Relaxed structures: Fm-3m Cs2PbCl6(111) on I41/amd CaCrO4(100)

2 cells of Cs2PbCl6(111) on 2 of CaCrO4(100), with [10-1] along [010]; the film is strained by −1.5% and −1.6% in the plane and +1.1% along its normal. The learned potential PET-MAD placed the film on the substrate, for up to three pairs of terminations. DFT then relaxed up to 6 Å on each side of the interface, with the rest of the substrate held and the rest of the film rigid, and the same atoms of each slab alone.

The interface (20 Ca, 48 Cl, 20 Cr, 16 Cs, 80 O and 8 Pb atoms), relaxed in r2SCAN+rVV10:
192
Lattice="0 7.2173 0 -12.5123 0 0 0 0 53.76" pbc="T T F"
O -9.941 3.602 6.757
O -3.684 3.602 6.757
O -10.39 7.202 6.756
O -4.134 7.202 6.756
O -8.338 1.289 7.931
O -2.082 1.289 7.931
O -11.992 2.297 7.934
O -5.735 2.297 7.934
O -11.995 4.896 7.944
O -5.739 4.896 7.944
O -8.335 5.907 7.947
O -2.079 5.907 7.947
Cr -10.974 3.598 7.987
Cr -4.718 3.598 7.987
Cr -9.357 7.206 7.986
Cr -3.1 7.206 7.986
Ca -7.874 3.598 8.107
Ca -1.618 3.598 8.107
Ca -12.459 7.207 8.106
Ca -6.203 7.207 8.106
O -10.006 3.594 9.327
O -3.75 3.594 9.327
O -10.325 7.212 9.326
O -4.069 7.212 9.326
O -6.808 0.003 10.335
O -0.552 0.003 10.335
O -7.263 3.6 10.335
O -1.007 3.6 10.335
O -8.81 1.297 11.638
O -2.554 1.297 11.638
O -11.522 2.306 11.645
O -5.266 2.306 11.645
Ca -9.397 3.607 11.614
Cr -6.262 3.605 11.635
Ca -3.14 3.607 11.614
Cr -0.006 3.605 11.635
O -11.525 4.906 11.635
O -5.269 4.906 11.635
O -8.805 5.914 11.634
O -2.548 5.914 11.634
Ca -10.934 7.215 11.612
Cr -7.812 7.216 11.634
Ca -4.678 7.215 11.612
Cr -1.556 7.216 11.634
O -6.811 0 12.928
O -0.554 0 12.928
O -7.266 3.609 12.928
O -1.01 3.609 12.928
O -10.394 0 13.918
O -4.138 0 13.918
O -9.939 3.609 13.918
O -3.683 3.609 13.918
Cr -9.384 0 15.227
Ca -6.256 0 15.227
Cr -3.128 0 15.227
Ca 0 0 15.227
O -8.375 1.309 15.227
O -2.119 1.309 15.227
O -11.958 2.299 15.227
O -5.702 2.299 15.227
Cr -10.948 3.609 15.227
Ca -7.82 3.609 15.227
Cr -4.692 3.609 15.227
Ca -1.564 3.609 15.227
O -11.958 4.918 15.227
O -5.702 4.918 15.227
O -8.375 5.908 15.227
O -2.119 5.908 15.227
O -10.394 0 16.537
O -4.138 0 16.537
O -9.939 3.609 16.537
O -3.683 3.609 16.537
O -6.811 0 17.527
O -0.554 0 17.527
O -7.266 3.609 17.527
O -1.01 3.609 17.527
Ca -10.946 0.004 18.827
Cr -7.814 0.005 18.824
Ca -4.69 0.001 18.827
O -8.809 1.306 18.81
O -2.553 1.3 18.818
O -11.523 2.311 18.818
O -5.264 2.31 18.815
Ca -9.386 3.613 18.829
Cr -6.262 3.61 18.823
Ca -3.129 3.609 18.828
Cr -0.005 3.612 18.823
O -11.521 4.912 18.81
O -5.267 4.911 18.813
O -8.81 5.921 18.821
O -2.554 5.916 18.812
Cr -1.558 7.216 18.824
O -6.816 0.01 20.128
O -7.257 3.61 20.129
O -1.001 3.618 20.129
O -0.56 7.213 20.128
O -10.335 0.039 21.086
O -9.999 3.622 21.089
O -3.743 3.621 21.089
O -4.079 7.198 21.086
Ca -12.486 0.035 22.413
Cr -9.36 0.006 22.408
Cr -3.104 0.019 22.408
O -2.092 1.323 22.428
Cr -10.963 3.634 22.419
Ca -7.839 3.613 22.413
Cr -4.707 3.609 22.419
Ca -1.582 3.63 22.413
O -8.349 5.919 22.434
Ca -6.229 7.208 22.413
O -8.347 1.307 22.494
O -11.972 2.331 22.489
O -5.724 2.308 22.481
O -11.98 4.935 22.482
O -5.716 4.912 22.488
O -2.091 5.936 22.5
O -4.14 0.065 23.645
O -3.662 3.585 23.65
O -10.397 7.185 23.645
O -9.918 3.658 23.65
Cl -0.848 0.051 25.587
Cl -7.104 7.199 25.587
Cl -7.15 3.639 25.657
Cl -0.893 3.61 25.657
Cl -10.21 1.828 26.033
Cs -4.078 1.834 25.974
Cs -10.334 5.415 25.972
Cl -3.955 5.421 26.032
Pb -12.396 1.81 27.207
Pb -6.14 5.44 27.207
Cl -1.983 1.794 28.646
Cl -8.239 5.456 28.645
Cl -11.498 0.013 28.786
Cl -5.242 0.021 28.786
Cl -11.504 3.607 28.795
Cl -5.248 3.645 28.796
Cs -8.286 1.833 28.869
Cs -2.03 5.413 28.869
Cl -9.336 0.036 31.849
Cs -12.469 1.828 31.806
Cl -6.237 1.831 31.846
Cl -9.317 3.605 31.84
Cl -3.079 3.645 31.849
Cl -12.494 5.439 31.846
Cs -6.213 5.436 31.806
Cl -3.061 7.214 31.84
Pb -8.298 1.824 33.328
Pb -2.042 5.433 33.328
Cl -7.275 0.045 34.815
Cl -1.002 0.002 34.808
Cl -10.355 1.811 34.813
Cl -7.259 3.61 34.808
Cl -1.019 3.653 34.815
Cl -4.099 5.42 34.813
Cs -4.129 1.818 34.854
Cs -10.386 5.427 34.854
Cl -5.165 0.036 37.908
Cs -8.298 1.828 37.866
Cl -2.067 1.831 37.906
Cl -11.421 3.645 37.908
Cl -5.146 3.605 37.9
Cl -8.323 5.439 37.906
Cs -2.042 5.436 37.866
Cl -11.402 7.214 37.9
Pb -4.127 1.824 39.388
Pb -10.383 5.433 39.388
Cl -9.344 0.002 40.868
Cl -3.104 0.045 40.875
Cs -12.471 1.818 40.914
Cl -6.184 1.811 40.873
Cl -3.088 3.61 40.868
Cl -9.361 3.653 40.875
Cl -12.441 5.42 40.873
Cs -6.215 5.427 40.914
Cs -4.127 1.825 43.901
Cs -10.383 5.434 43.901
Cl -0.986 0.041 44
Cl -10.411 1.825 43.992
Cl -7.242 3.65 44
Cl -0.986 3.605 43.992
Cl -4.154 5.434 43.992
Cl -7.243 7.214 43.992
Pb -12.466 1.827 45.493
Pb -6.21 5.436 45.493
Cl -11.426 0.025 46.941
Cl -5.176 0.023 46.939
Cs -8.3 1.823 46.895
Cl -2.037 1.824 46.939
Cl -11.432 3.632 46.939
Cl -5.17 3.634 46.941
Cl -8.293 5.433 46.939
Cs -2.044 5.432 46.895

The strained slab of Fm-3m Cs2PbCl6(111) alone (48 Cl, 16 Cs and 8 Pb atoms), relaxed in r2SCAN+rVV10:
72
Lattice="0 7.2173 0 -12.5123 0 0 0 0 34.56" pbc="T T F"
Cl -7.251 0.032 6.723
Cl -0.995 0.016 6.722
Cl -10.372 1.828 6.72
Cl -7.252 3.626 6.721
Cl -0.995 3.639 6.722
Cl -4.117 5.437 6.719
Cs -4.119 1.828 6.772
Cs -10.376 5.436 6.774
Pb -12.462 1.827 8.152
Pb -6.206 5.437 8.151
Cl -11.434 0.045 9.66
Cl -5.176 0.002 9.66
Cs -8.292 1.826 9.745
Cl -2.007 1.827 9.661
Cl -11.433 3.61 9.66
Cl -5.178 3.653 9.659
Cl -8.263 5.436 9.661
Cs -2.036 5.434 9.746
Cs -12.466 1.826 12.727
Cs -6.21 5.434 12.727
Cl -9.333 0.034 12.769
Cl -6.235 1.829 12.767
Cl -9.314 3.603 12.76
Cl -3.077 3.643 12.769
Cl -12.491 5.437 12.767
Cl -3.058 7.212 12.76
Pb -8.295 1.822 14.249
Pb -2.039 5.431 14.249
Cl -7.272 0.043 15.736
Cl -1 0 15.729
Cl -10.352 1.809 15.734
Cl -7.256 3.608 15.729
Cl -1.016 3.651 15.736
Cl -4.096 5.418 15.734
Cs -4.127 1.816 15.774
Cs -10.383 5.425 15.774
Cl -5.162 0.034 18.829
Cs -8.295 1.826 18.787
Cl -2.064 1.829 18.827
Cl -11.418 3.643 18.829
Cl -5.143 3.603 18.82
Cl -8.32 5.437 18.827
Cs -2.039 5.434 18.787
Cl -11.399 7.212 18.82
Pb -4.124 1.822 20.309
Pb -10.38 5.431 20.309
Cl -9.341 0 21.789
Cl -3.102 0.043 21.796
Cs -12.468 1.816 21.834
Cl -6.181 1.809 21.794
Cl -3.085 3.608 21.789
Cl -9.358 3.651 21.796
Cl -12.438 5.418 21.794
Cs -6.212 5.425 21.834
Cs -4.125 1.823 24.821
Cs -10.381 5.432 24.821
Cl -0.983 0.039 24.92
Cl -10.408 1.823 24.913
Cl -7.239 3.648 24.92
Cl -0.984 3.603 24.913
Cl -4.151 5.432 24.913
Cl -7.24 7.212 24.913
Pb -12.464 1.825 26.414
Pb -6.207 5.434 26.414
Cs -8.297 1.821 27.816
Cs -2.041 5.43 27.816
Cl -11.423 0.023 27.862
Cl -5.173 0.021 27.859
Cl -2.034 1.822 27.86
Cl -11.429 3.63 27.859
Cl -5.167 3.632 27.862
Cl -8.29 5.431 27.86
